Relaxed structures from a DFT study of CH3C(C)NC(CH3)NC(CH2)CH2 adsorbed on Cu(111)

They can include metastable forms and reference structures, such as a clean host or a free molecule. Learned potentials proposed many of the starting structures, and made any amorphous part.

A slab (C8Cu100H10N2), relaxed in rev-vdW-DF2 with the first 50 atoms held:
120
Lattice="12.7551 0 0 -6.3776 11.0463 0 0 0 25" pbc="T T F"
Cu 1.275 0.736 6
Cu 3.826 0.736 6
Cu 6.378 0.736 6
Cu 8.929 0.736 6
Cu 11.48 0.736 6
Cu 0 2.946 6
Cu 2.551 2.946 6
Cu 5.102 2.946 6
Cu 7.653 2.946 6
Cu 10.204 2.946 6
Cu -1.276 5.155 6
Cu 1.275 5.155 6
Cu 3.826 5.155 6
Cu 6.378 5.155 6
Cu 8.929 5.155 6
Cu -2.551 7.364 6
Cu 0 7.364 6
Cu 2.551 7.364 6
Cu 5.102 7.364 6
Cu 7.653 7.364 6
Cu -3.827 9.573 6
Cu -1.276 9.573 6
Cu 1.275 9.573 6
Cu 3.826 9.573 6
Cu 6.378 9.573 6
Cu 0 0 8.083
Cu 2.551 0 8.083
Cu 5.102 0 8.083
Cu 7.653 0 8.083
Cu 10.204 0 8.083
Cu -1.276 2.209 8.083
Cu 1.276 2.209 8.083
Cu 3.826 2.209 8.083
Cu 6.378 2.209 8.083
Cu 8.929 2.209 8.083
Cu -2.551 4.418 8.083
Cu 0 4.418 8.083
Cu 2.551 4.418 8.083
Cu 5.102 4.418 8.083
Cu 7.653 4.418 8.083
Cu -3.827 6.628 8.083
Cu -1.276 6.628 8.083
Cu 1.275 6.628 8.083
Cu 3.826 6.628 8.083
Cu 6.378 6.628 8.083
Cu -5.102 8.837 8.083
Cu -2.551 8.837 8.083
Cu 0 8.837 8.083
Cu 2.551 8.837 8.083
Cu 5.102 8.837 8.083
Cu -0.019 1.475 10.143
Cu 5.106 1.47 10.116
Cu 7.656 1.491 10.133
Cu 10.184 1.491 10.142
Cu -1.284 3.698 10.143
Cu 6.386 3.726 10.146
Cu 8.926 3.708 10.144
Cu -2.569 5.919 10.148
Cu -0.01 5.897 10.14
Cu -1.287 8.104 10.146
Cu 1.27 8.099 10.145
Cu -2.568 10.295 10.137
Cu -0.01 10.308 10.144
Cu 2.54 10.312 10.149
Cu 5.09 10.314 10.149
Cu 2.542 1.469 10.158
Cu 1.282 3.667 10.178
Cu 3.811 3.676 10.152
Cu 2.557 5.877 10.166
Cu 7.628 5.908 10.175
Cu -3.837 8.149 10.186
Cu 3.828 8.088 10.165
Cu 6.345 8.086 10.175
Cu -5.112 10.3 10.152
Cu 5.098 5.882 10.251
Cu 3.958 0.712 12.134
Cu 5.167 2.932 12.102
Cu 6.436 0.733 12.186
Cu 8.919 0.745 12.219
Cu 1.13 0.76 12.221
Cu 11.411 0.75 12.199
Cu 7.682 2.945 12.2
Cu -0.073 2.972 12.212
Cu 10.184 2.966 12.218
Cu 3.704 5.082 12.234
Cu -1.311 5.187 12.214
Cu 1.195 5.164 12.202
Cu 8.954 5.188 12.209
Cu -2.572 7.417 12.231
Cu -0.024 7.37 12.22
Cu 2.498 7.371 12.194
Cu 7.676 7.441 12.189
Cu -1.251 9.552 12.206
Cu 1.268 9.573 12.219
Cu 3.784 9.592 12.21
Cu 6.313 9.573 12.187
Cu 2.484 2.892 12.286
Cu 5.045 7.392 12.342
Cu 6.476 5.162 12.357
Cu -3.849 9.664 12.485
C 2.527 0.359 13.454
N 3.236 2.534 14.145
N 4.176 4.616 14.111
C 3.197 1.159 14.386
C 5.21 5.527 14.41
C 4.877 6.932 14.368
C 6.536 5.053 14.518
H 6.706 3.997 14.734
H 3.851 7.167 14.67
C 3.958 3.479 14.784
H 5.627 7.596 14.811
H 7.307 5.741 14.87
H -2.568 10.442 15.412
C 3.924 0.48 15.522
H 5 0.713 15.502
C 4.409 3.375 16.221
H 5.29 2.731 16.34
H 3.52 0.773 16.502
H 4.665 4.37 16.602
H 3.601 2.958 16.835

A slab (C8Cu100H10N2), relaxed in rev-vdW-DF2 with the first 50 atoms held:
120
Lattice="12.7551 0 0 -6.3776 11.0463 0 0 0 25" pbc="T T F"
Cu 1.275 0.736 6
Cu 3.826 0.736 6
Cu 6.378 0.736 6
Cu 8.929 0.736 6
Cu 11.48 0.736 6
Cu 0 2.946 6
Cu 2.551 2.946 6
Cu 5.102 2.946 6
Cu 7.653 2.946 6
Cu 10.204 2.946 6
Cu -1.276 5.155 6
Cu 1.275 5.155 6
Cu 3.826 5.155 6
Cu 6.378 5.155 6
Cu 8.929 5.155 6
Cu -2.551 7.364 6
Cu 0 7.364 6
Cu 2.551 7.364 6
Cu 5.102 7.364 6
Cu 7.653 7.364 6
Cu -3.827 9.573 6
Cu -1.276 9.573 6
Cu 1.275 9.573 6
Cu 3.826 9.573 6
Cu 6.378 9.573 6
Cu 0 0 8.083
Cu 2.551 0 8.083
Cu 5.102 0 8.083
Cu 7.653 0 8.083
Cu 10.204 0 8.083
Cu -1.276 2.209 8.083
Cu 1.276 2.209 8.083
Cu 3.826 2.209 8.083
Cu 6.378 2.209 8.083
Cu 8.929 2.209 8.083
Cu -2.551 4.418 8.083
Cu 0 4.418 8.083
Cu 2.551 4.418 8.083
Cu 5.102 4.418 8.083
Cu 7.653 4.418 8.083
Cu -3.827 6.628 8.083
Cu -1.276 6.628 8.083
Cu 1.275 6.628 8.083
Cu 3.826 6.628 8.083
Cu 6.378 6.628 8.083
Cu -5.102 8.837 8.083
Cu -2.551 8.837 8.083
Cu 0 8.837 8.083
Cu 2.551 8.837 8.083
Cu 5.102 8.837 8.083
Cu -0.006 1.487 10.149
Cu 2.534 1.473 10.13
Cu 10.198 1.486 10.135
Cu -1.278 3.7 10.146
Cu 1.266 3.692 10.142
Cu 3.818 3.664 10.129
Cu 6.368 3.672 10.142
Cu 8.921 3.683 10.142
Cu 7.648 5.895 10.149
Cu -3.828 8.108 10.145
Cu 2.534 10.324 10.124
Cu 5.118 10.324 10.13
Cu 5.101 1.454 10.175
Cu 7.611 1.469 10.166
Cu -2.552 5.903 10.151
Cu -0.002 5.929 10.193
Cu 2.552 5.9 10.163
Cu 5.105 5.896 10.159
Cu -1.253 8.118 10.203
Cu 1.281 8.093 10.156
Cu 3.827 8.1 10.153
Cu 6.375 8.117 10.154
Cu -5.142 10.305 10.193
Cu -2.559 10.303 10.168
Cu -0.038 10.31 10.19
Cu 1.308 9.602 12.118
Cu 3.828 9.692 12.143
Cu 1.239 0.754 12.219
Cu 3.75 0.782 12.184
Cu 8.927 0.798 12.168
Cu 11.476 0.814 12.197
Cu 2.525 2.947 12.209
Cu 5.094 2.938 12.208
Cu -0.01 2.972 12.217
Cu 7.65 2.963 12.206
Cu 10.2 2.982 12.211
Cu 1.274 5.128 12.211
Cu 3.839 5.082 12.181
Cu 6.395 5.115 12.206
Cu -1.27 5.18 12.221
Cu 8.935 5.154 12.217
Cu -2.565 7.349 12.206
Cu 2.596 7.292 12.225
Cu 5.162 7.27 12.221
Cu 7.678 7.342 12.206
Cu -3.914 9.585 12.211
Cu 0.058 7.377 12.345
Cu -1.439 9.583 12.31
Cu 6.346 0.74 12.357
Cu 6.365 9.574 12.455
C 4.945 8.784 13.492
N 0.678 8.722 13.971
N 2.818 7.931 14.105
C 6.287 0.012 14.337
C -0.362 9.632 14.319
C 4.216 8.05 14.4
C -1.661 9.107 14.428
H 7.301 0.299 14.631
H -1.775 8.035 14.604
C 1.849 8.64 14.661
H 5.514 0.618 14.822
H -2.465 9.752 14.784
H 5.878 7.328 15.546
H 4.428 6.271 15.574
C 4.782 7.316 15.58
H 2.792 10.147 15.863
C 2.054 9.337 15.978
H 1.122 9.76 16.367
H 4.458 7.769 16.531
H 2.454 8.627 16.714

A slab (C8Cu100H10N2), relaxed in rev-vdW-DF2 with the first 50 atoms held:
120
Lattice="12.7551 0 0 -6.3776 11.0463 0 0 0 25" pbc="T T F"
Cu 1.275 0.736 6
Cu 3.826 0.736 6
Cu 6.378 0.736 6
Cu 8.929 0.736 6
Cu 11.48 0.736 6
Cu 0 2.946 6
Cu 2.551 2.946 6
Cu 5.102 2.946 6
Cu 7.653 2.946 6
Cu 10.204 2.946 6
Cu -1.276 5.155 6
Cu 1.275 5.155 6
Cu 3.826 5.155 6
Cu 6.378 5.155 6
Cu 8.929 5.155 6
Cu -2.551 7.364 6
Cu 0 7.364 6
Cu 2.551 7.364 6
Cu 5.102 7.364 6
Cu 7.653 7.364 6
Cu -3.827 9.573 6
Cu -1.276 9.573 6
Cu 1.275 9.573 6
Cu 3.826 9.573 6
Cu 6.378 9.573 6
Cu 0 0 8.083
Cu 2.551 0 8.083
Cu 5.102 0 8.083
Cu 7.653 0 8.083
Cu 10.204 0 8.083
Cu -1.276 2.209 8.083
Cu 1.276 2.209 8.083
Cu 3.826 2.209 8.083
Cu 6.378 2.209 8.083
Cu 8.929 2.209 8.083
Cu -2.551 4.418 8.083
Cu 0 4.418 8.083
Cu 2.551 4.418 8.083
Cu 5.102 4.418 8.083
Cu 7.653 4.418 8.083
Cu -3.827 6.628 8.083
Cu -1.276 6.628 8.083
Cu 1.275 6.628 8.083
Cu 3.826 6.628 8.083
Cu 6.378 6.628 8.083
Cu -5.102 8.837 8.083
Cu -2.551 8.837 8.083
Cu 0 8.837 8.083
Cu 2.551 8.837 8.083
Cu 5.102 8.837 8.083
Cu -0.004 1.496 10.144
Cu 2.537 1.49 10.137
Cu 7.643 1.478 10.147
Cu 10.209 1.512 10.147
Cu 1.255 3.709 10.146
Cu 3.816 3.688 10.141
Cu 2.541 5.894 10.15
Cu 5.097 5.89 10.146
Cu 1.262 8.08 10.136
Cu 3.817 8.099 10.145
Cu 6.369 8.101 10.149
Cu -5.119 10.323 10.143
Cu -0.015 10.308 10.146
Cu 2.56 10.306 10.107
Cu 5.105 10.325 10.137
Cu 5.107 1.459 10.17
Cu -1.303 3.7 10.179
Cu 6.385 3.671 10.167
Cu -2.58 5.88 10.176
Cu -0.009 5.941 10.191
Cu 7.659 5.877 10.17
Cu -3.835 8.1 10.151
Cu -1.28 8.088 10.154
Cu -2.566 10.307 10.15
Cu 8.925 3.672 10.251
Cu 8.981 0.706 12.101
Cu 1.375 9.555 12.12
Cu 6.337 0.688 12.236
Cu 11.505 0.729 12.2
Cu 1.255 0.753 12.215
Cu 3.751 0.763 12.195
Cu 0.024 2.977 12.207
Cu 2.514 2.978 12.212
Cu 5.021 2.951 12.199
Cu -1.246 5.233 12.199
Cu 1.254 5.21 12.234
Cu 3.803 5.159 12.222
Cu 6.328 5.163 12.195
Cu 2.577 7.347 12.207
Cu -2.605 7.365 12.2
Cu 5.097 7.362 12.219
Cu 7.617 7.377 12.211
Cu -3.889 9.583 12.205
Cu -1.412 9.575 12.218
Cu 3.868 9.565 12.188
Cu 6.367 9.578 12.218
Cu 7.527 2.886 12.254
Cu 10.294 2.934 12.352
Cu 8.89 5.168 12.351
Cu -0.027 7.461 12.536
C 0.018 9.207 13.483
N 6.873 0.38 14.146
N 7.964 2.389 14.142
C 9.069 3.217 14.407
C 8.827 4.645 14.37
C 10.372 2.673 14.491
C 0.107 10.129 14.517
H 10.49 1.605 14.684
H 7.829 4.944 14.705
C 7.679 1.242 14.783
H 9.633 5.255 14.792
H -1.576 3.311 14.854
H -0.894 8.847 15.894
C -0.293 9.764 15.921
H 8.852 0.036 16.129
C 8.247 0.956 16.148
H -0.887 10.569 16.38
H 8.876 1.782 16.494
H 0.58 9.573 16.563
H 7.436 0.807 16.872

A slab (C8Cu100H10N2), relaxed in rev-vdW-DF2 with the first 50 atoms held:
120
Lattice="12.7551 0 0 -6.3776 11.0463 0 0 0 25" pbc="T T F"
Cu 1.275 0.736 6
Cu 3.826 0.736 6
Cu 6.378 0.736 6
Cu 8.929 0.736 6
Cu 11.48 0.736 6
Cu 0 2.946 6
Cu 2.551 2.946 6
Cu 5.102 2.946 6
Cu 7.653 2.946 6
Cu 10.204 2.946 6
Cu -1.276 5.155 6
Cu 1.275 5.155 6
Cu 3.826 5.155 6
Cu 6.378 5.155 6
Cu 8.929 5.155 6
Cu -2.551 7.364 6
Cu 0 7.364 6
Cu 2.551 7.364 6
Cu 5.102 7.364 6
Cu 7.653 7.364 6
Cu -3.827 9.573 6
Cu -1.276 9.573 6
Cu 1.275 9.573 6
Cu 3.826 9.573 6
Cu 6.378 9.573 6
Cu 0 0 8.083
Cu 2.551 0 8.083
Cu 5.102 0 8.083
Cu 7.653 0 8.083
Cu 10.204 0 8.083
Cu -1.276 2.209 8.083
Cu 1.276 2.209 8.083
Cu 3.826 2.209 8.083
Cu 6.378 2.209 8.083
Cu 8.929 2.209 8.083
Cu -2.551 4.418 8.083
Cu 0 4.418 8.083
Cu 2.551 4.418 8.083
Cu 5.102 4.418 8.083
Cu 7.653 4.418 8.083
Cu -3.827 6.628 8.083
Cu -1.276 6.628 8.083
Cu 1.275 6.628 8.083
Cu 3.826 6.628 8.083
Cu 6.378 6.628 8.083
Cu -5.102 8.837 8.083
Cu -2.551 8.837 8.083
Cu 0 8.837 8.083
Cu 2.551 8.837 8.083
Cu 5.102 8.837 8.083
Cu -0.006 1.486 10.144
Cu 7.651 1.484 10.143
Cu 10.203 1.495 10.144
Cu 3.823 3.674 10.144
Cu 6.372 3.68 10.147
Cu 8.926 3.691 10.145
Cu 5.094 5.894 10.142
Cu 7.65 5.89 10.138
Cu -1.288 8.105 10.137
Cu 6.351 8.106 10.135
Cu -5.123 10.307 10.141
Cu -2.573 10.312 10.13
Cu 0.011 10.321 10.119
Cu 2.56 10.322 10.135
Cu 5.083 10.32 10.135
Cu 2.556 1.447 10.175
Cu 5.073 1.452 10.197
Cu -1.283 3.725 10.19
Cu 1.281 3.686 10.162
Cu -2.542 5.913 10.19
Cu 0.008 5.869 10.181
Cu 2.529 5.89 10.207
Cu -3.838 8.105 10.168
Cu 1.275 8.092 10.159
Cu 3.79 8.092 10.181
Cu -0.01 7.397 12.121
Cu -1.211 9.645 12.141
Cu 1.215 0.756 12.212
Cu 6.426 0.772 12.209
Cu 8.94 0.761 12.21
Cu 11.455 0.751 12.212
Cu -0.027 2.934 12.203
Cu 2.594 2.886 12.2
Cu 5.11 2.927 12.224
Cu 7.655 2.955 12.216
Cu 10.194 2.974 12.22
Cu 3.887 5.121 12.188
Cu 6.372 5.139 12.216
Cu 8.888 5.146 12.202
Cu 7.563 7.346 12.178
Cu -2.651 7.368 12.243
Cu 5.076 7.357 12.212
Cu -3.96 9.599 12.213
Cu 1.304 9.61 12.162
Cu 3.817 9.594 12.209
Cu 6.31 9.573 12.197
Cu 1.341 5.022 12.304
Cu -1.301 5.205 12.353
Cu 2.552 7.353 12.356
Cu 3.805 0.729 12.475
C -2.554 10.14 13.504
N -0.442 6.442 13.981
N -2.212 7.881 14.122
C 0.872 6.011 14.325
C 1.96 6.973 14.339
C 1.083 4.626 14.432
C -2.816 9.146 14.419
H 0.221 3.982 14.617
H 1.689 7.991 14.634
C -1.105 7.41 14.672
H 2.052 4.263 14.777
H 2.877 6.618 14.822
H -4.471 8.439 15.575
C -3.738 9.263 15.595
H -4.271 10.222 15.567
H -0.266 8.989 15.862
C -0.602 7.945 15.985
H 0.23 7.351 16.379
H -3.191 9.196 16.549
H -1.416 7.946 16.721
